Relaxed structures: I4/mcm Pt3Ge(112) on I4/mmm Pt2Si(112)

1 cell of Pt3Ge(112) on 2 of Pt2Si(112), with [11-1] along [1-10]; the film is strained by +4.5% and −0.2% in the plane and −1.7% along its normal. The learned potential PET-MAD placed the film on the substrate, for up to three pairs of terminations. DFT then relaxed up to 6 Å on each side of the interface, with the rest of the substrate held and the rest of the film rigid, and the same atoms of each slab alone.

The interface (10 Ge, 54 Pt and 12 Si atoms), relaxed in r2SCAN+rVV10:
76
Lattice="0 5.569 0 -8.1529 0 0 0 0 38.4" pbc="T T F"
Si -5.739 2.789 6.836
Si -1.663 2.789 6.836
Pt -7.777 1.43 6.95
Pt -3.7 1.43 6.95
Pt -7.776 4.143 6.953
Pt -3.699 4.143 6.953
Si -7.79 0.004 8.841
Si -3.714 0.004 8.841
Pt -5.748 1.387 8.908
Pt -1.672 1.387 8.908
Pt -5.749 4.186 8.911
Pt -1.672 4.186 8.911
Pt -7.819 1.393 10.901
Pt -3.742 1.393 10.901
Si -5.783 2.785 10.894
Si -1.706 2.785 10.894
Pt -7.819 4.177 10.901
Pt -3.743 4.177 10.901
Si -7.824 0.005 12.93
Pt -5.795 1.388 12.897
Pt -1.679 1.396 12.916
Pt -5.798 4.187 12.899
Pt -1.688 4.18 12.906
Si -3.733 5.568 12.887
Pt -3.708 1.405 14.844
Pt -7.789 1.387 14.95
Si -5.787 2.8 14.896
Pt -7.832 4.194 14.928
Pt -3.725 4.158 14.86
Si -1.667 2.792 14.971
Pt -5.66 1.387 16.827
Si -3.629 5.537 16.811
Pt -1.586 1.402 16.942
Pt -5.853 4.175 16.864
Pt -1.585 4.173 16.991
Si -7.797 0.036 17.136
Pt -3.85 4.008 18.612
Pt -3.612 1.276 18.761
Pt -6.57 0.279 19.142
Ge -6.052 2.735 19.081
Ge -1.574 2.67 19.279
Pt -2.01 5.035 20.174
Pt -7.718 3.805 20.621
Pt -0.162 1.205 20.968
Pt -4.857 3.595 21.088
Pt -4.439 0.823 21.184
Pt -2.359 2.641 21.868
Ge -6.486 5.352 22.084
Ge -2.33 5.079 22.538
Pt -6.392 2.216 22.827
Pt -0.354 3.845 23.59
Pt -0.723 1.048 23.676
Pt -4.199 3.788 23.742
Pt -3.88 0.998 23.785
Pt -6.363 5.403 24.555
Ge -2.282 2.538 24.863
Ge -6.346 2.342 25.225
Pt -2.277 5.053 25.53
Pt -4.471 1.083 26.414
Pt -0.086 1.074 26.418
Pt -7.942 3.854 26.411
Pt -4.767 3.873 26.415
Pt -2.193 2.651 27.285
Ge -6.37 5.368 27.585
Ge -2.014 5.103 28.029
Pt -6.304 2.272 28.184
Pt -4.123 3.867 28.946
Pt -3.707 1.099 28.966
Pt -0.181 3.848 29.288
Pt -0.692 1.169 29.52
Pt -6.268 5.524 29.987
Ge -6.632 2.353 30.632
Pt -2.31 4.781 30.75
Ge -2.476 2.384 30.802
Pt -4.813 3.698 31.475
Pt -4.294 0.949 31.573

The strained slab of I4/mcm Pt3Ge(112) alone (10 Ge and 30 Pt atoms), relaxed in r2SCAN+rVV10:
40
Lattice="0 5.569 0 -8.1529 0 0 0 0 26.88" pbc="T T F"
Pt -3.795 1.351 7.043
Pt -4.273 4.187 7.032
Ge -6.142 2.698 7.667
Pt -6.284 0.312 7.793
Ge -1.994 2.681 7.939
Pt -1.897 5.091 7.877
Pt -7.82 3.926 9.043
Pt -0.301 1.258 9.218
Pt -4.276 0.901 9.591
Pt -4.87 3.687 9.579
Pt -2.403 2.777 10.397
Ge -2.203 5.272 10.377
Ge -6.444 5.413 10.468
Pt -6.544 2.219 11.162
Pt -0.793 1.025 12.031
Pt -0.431 3.877 12.011
Pt -3.872 0.861 12.178
Pt -4.299 3.687 12.185
Pt -6.395 5.398 12.928
Ge -2.313 2.532 13.236
Ge -6.377 2.337 13.598
Pt -2.309 5.048 13.903
Pt -4.503 1.078 14.787
Pt -0.117 1.068 14.791
Pt -7.973 3.849 14.784
Pt -4.799 3.867 14.788
Pt -2.225 2.645 15.658
Ge -6.402 5.363 15.958
Ge -2.045 5.098 16.402
Pt -6.336 2.267 16.557
Pt -3.739 1.094 17.34
Pt -4.155 3.862 17.319
Pt -0.212 3.842 17.661
Pt -0.724 1.164 17.893
Pt -6.3 5.519 18.36
Ge -6.663 2.348 19.005
Pt -2.342 4.776 19.123
Ge -2.508 2.379 19.175
Pt -4.845 3.693 19.848
Pt -4.326 0.943 19.946

The interface (10 Ge, 54 Pt and 12 Si atoms), relaxed in r2SCAN+rVV10:
76
Lattice="0 5.569 0 -8.1529 0 0 0 0 38.4" pbc="T T F"
Si -5.739 2.789 6.907
Si -1.663 2.789 6.907
Pt -7.777 1.43 7.021
Pt -3.7 1.43 7.021
Pt -7.776 4.143 7.024
Pt -3.699 4.143 7.024
Si -7.79 0.004 8.912
Si -3.714 0.004 8.912
Pt -5.748 1.387 8.978
Pt -1.672 1.387 8.978
Pt -5.749 4.186 8.981
Pt -1.672 4.186 8.981
Pt -7.819 1.393 10.972
Pt -3.742 1.393 10.972
Si -5.783 2.785 10.965
Si -1.706 2.785 10.965
Pt -7.819 4.177 10.972
Pt -3.743 4.177 10.972
Si -7.834 0.001 12.985
Si -3.753 0.001 12.976
Pt -5.793 1.387 12.972
Pt -1.718 1.391 12.974
Pt -5.792 4.181 12.969
Pt -1.718 4.181 12.969
Pt -7.846 1.386 14.97
Pt -3.762 1.402 14.969
Si -5.812 2.785 14.982
Si -1.712 2.785 15.004
Pt -7.851 4.18 14.963
Pt -3.764 4.17 14.961
Pt -5.869 4.222 16.929
Pt -1.763 4.193 16.937
Si -3.861 0.018 16.964
Pt -5.875 1.386 16.959
Pt -1.729 1.409 16.964
Si -7.928 5.559 17.154
Ge -6.894 2.777 18.688
Pt -2.854 0.005 19.046
Pt -0.369 4.506 19.362
Pt -0.76 1.721 19.523
Pt -4.948 1.614 19.66
Pt -5.268 4.389 19.672
Pt -2.85 3.214 20.65
Ge -6.954 0.369 20.705
Ge -2.858 0.105 21.428
Pt -6.936 2.868 21.427
Pt -4.507 1.648 22.349
Pt -1.164 1.659 22.31
Pt -0.87 4.429 22.287
Pt -4.798 4.402 22.358
Pt -6.92 0.39 23.176
Ge -2.813 3.116 23.453
Ge -6.915 2.885 23.882
Pt -2.838 0.048 24.142
Pt -5.033 1.647 25.025
Pt -0.647 1.638 25.029
Pt -5.328 4.436 25.026
Pt -0.35 4.418 25.022
Pt -2.848 3.244 25.908
Ge -6.919 0.379 26.216
Ge -2.831 0.184 26.579
Pt -6.913 2.864 26.978
Pt -4.441 1.653 27.745
Pt -4.748 4.474 27.697
Pt -0.924 4.474 27.695
Pt -1.228 1.657 27.751
Pt -6.911 0.387 28.628
Ge -2.837 3.272 28.712
Ge -6.909 2.872 29.447
Pt -2.834 0.089 29.582
Pt -5.245 4.403 30.442
Pt -0.422 4.404 30.44
Pt -5.017 1.603 30.465
Pt -0.649 1.605 30.468
Pt -2.834 3.078 30.996
Ge -6.909 0.377 31.477

The strained slab of I4/mcm Pt3Ge(112) alone (10 Ge and 30 Pt atoms), relaxed in r2SCAN+rVV10:
40
Lattice="0 5.569 0 -8.1529 0 0 0 0 25.92" pbc="T T F"
Ge -6.922 2.928 6.539
Pt -2.845 0.19 7.019
Pt -5.024 1.676 7.521
Pt -0.667 1.677 7.521
Pt -5.243 4.462 7.546
Pt -0.448 4.463 7.545
Pt -2.846 3.206 8.35
Ge -6.922 0.405 8.566
Ge -2.846 5.565 9.316
Pt -6.922 2.902 9.364
Pt -4.439 1.641 10.224
Pt -1.251 1.64 10.226
Pt -4.781 4.389 10.284
Pt -0.91 4.388 10.282
Pt -6.923 0.43 11.049
Ge -2.845 3.113 11.4
Ge -6.918 2.89 11.806
Pt -2.844 0.057 12.065
Pt -5.038 1.656 12.949
Pt -5.334 4.446 12.95
Pt -0.356 4.427 12.946
Pt -0.652 1.647 12.952
Pt -2.853 3.253 13.832
Ge -6.925 0.388 14.14
Ge -2.836 0.193 14.502
Pt -6.918 2.873 14.902
Pt -4.753 4.483 15.62
Pt -0.93 4.483 15.619
Pt -4.447 1.662 15.669
Pt -1.234 1.666 15.674
Pt -6.916 0.396 16.552
Ge -2.843 3.282 16.635
Ge -6.915 2.881 17.371
Pt -2.839 0.098 17.506
Pt -5.023 1.612 18.389
Pt -0.655 1.614 18.392
Pt -5.251 4.412 18.365
Pt -0.427 4.414 18.364
Pt -2.84 3.087 18.919
Ge -6.914 0.386 19.4

The interface (10 Ge, 54 Pt and 12 Si atoms), relaxed in r2SCAN+rVV10:
76
Lattice="0 5.569 0 -8.1529 0 0 0 0 38.4" pbc="T T F"
Si -5.739 2.789 7.064
Si -1.663 2.789 7.064
Pt -7.777 1.43 7.177
Pt -3.7 1.43 7.177
Pt -7.776 4.143 7.18
Pt -3.699 4.143 7.18
Si -7.79 0.004 9.068
Si -3.714 0.004 9.068
Pt -5.748 1.387 9.135
Pt -1.672 1.387 9.135
Pt -5.749 4.186 9.138
Pt -1.672 4.186 9.138
Pt -7.819 1.393 11.129
Pt -3.742 1.393 11.129
Si -5.783 2.785 11.121
Si -1.706 2.785 11.121
Pt -7.819 4.177 11.128
Pt -3.743 4.177 11.128
Si -3.744 0.002 13.128
Pt -5.783 1.39 13.133
Pt -1.699 1.381 13.126
Pt -5.784 4.181 13.128
Pt -1.708 4.18 13.118
Si -7.816 5.568 13.135
Pt -7.805 1.38 15.144
Pt -3.743 1.401 15.124
Si -1.68 2.764 15.119
Pt -7.822 4.174 15.119
Pt -3.751 4.168 15.105
Si -5.787 2.791 15.16
Pt -1.712 4.206 17.033
Si -3.827 0.012 17.112
Pt -1.698 1.388 17.121
Pt -5.808 4.215 17.142
Pt -5.806 1.409 17.165
Si -7.809 0.009 17.261
Ge -2.825 2.824 18.807
Ge -6.85 2.737 18.95
Pt -2.856 5.427 19.29
Pt -0.214 4.659 19.419
Pt -4.782 1.748 19.857
Pt -0.756 1.812 19.866
Pt -5.417 4.543 20.001
Ge -7.09 0.287 21.2
Pt -2.842 3.339 21.173
Ge -2.834 0.22 21.711
Pt -6.89 2.759 21.692
Pt -0.739 4.518 22.57
Pt -4.504 1.688 22.687
Pt -1.175 1.735 22.686
Pt -4.852 4.477 22.703
Pt -6.902 0.512 23.655
Ge -2.841 3.195 23.838
Ge -6.905 3 24.201
Pt -2.837 0.141 24.506
Pt -5.031 1.74 25.39
Pt -0.645 1.731 25.393
Pt -5.327 4.53 25.391
Pt -0.348 4.511 25.387
Pt -2.846 3.337 26.273
Ge -6.918 0.506 26.575
Ge -2.832 0.265 26.936
Pt -6.912 2.952 27.394
Pt -4.771 4.564 28.042
Pt -0.901 4.563 28.04
Pt -4.46 1.742 28.071
Pt -1.211 1.744 28.075
Pt -6.912 0.491 29.042
Ge -2.836 3.341 29.011
Pt -2.833 0.164 29.882
Ge -6.911 2.935 29.944
Pt -4.934 1.722 30.721
Pt -0.736 1.724 30.724
Pt -5.229 4.557 30.703
Pt -0.438 4.558 30.701
Pt -2.834 3.278 31.299

The strained slab of I4/mcm Pt3Ge(112) alone (10 Ge and 30 Pt atoms), relaxed in r2SCAN+rVV10:
40
Lattice="0 5.569 0 -8.1529 0 0 0 0 25.92" pbc="T T F"
Ge -2.797 2.38 6.636
Ge -6.873 2.979 6.921
Pt -2.797 0.021 7.294
Pt -4.93 1.746 7.913
Pt -0.664 1.746 7.914
Pt -5.195 4.505 7.983
Pt -0.399 4.505 7.982
Ge -6.874 0.409 8.967
Pt -2.797 3.252 8.989
Ge -2.795 0.136 9.672
Pt -6.874 2.902 9.698
Pt -4.438 1.676 10.671
Pt -1.154 1.678 10.675
Pt -4.748 4.447 10.724
Pt -0.845 4.448 10.723
Pt -6.873 0.491 11.473
Ge -2.797 3.171 11.828
Ge -6.861 2.975 12.19
Pt -2.792 0.117 12.495
Pt -4.987 1.716 13.379
Pt -0.601 1.707 13.382
Pt -5.282 4.505 13.38
Pt -0.304 4.487 13.376
Pt -2.802 3.313 14.262
Ge -6.873 0.482 14.564
Ge -2.788 0.24 14.925
Pt -6.868 2.927 15.383
Pt -4.727 4.539 16.031
Pt -0.857 4.539 16.029
Pt -4.415 1.718 16.06
Pt -1.166 1.72 16.064
Pt -6.868 0.467 17.031
Ge -2.792 3.317 17
Pt -2.789 0.14 17.871
Ge -6.867 2.911 17.933
Pt -4.89 1.697 18.71
Pt -0.692 1.699 18.713
Pt -5.185 4.532 18.692
Pt -0.394 4.534 18.691
Pt -2.79 3.253 19.288
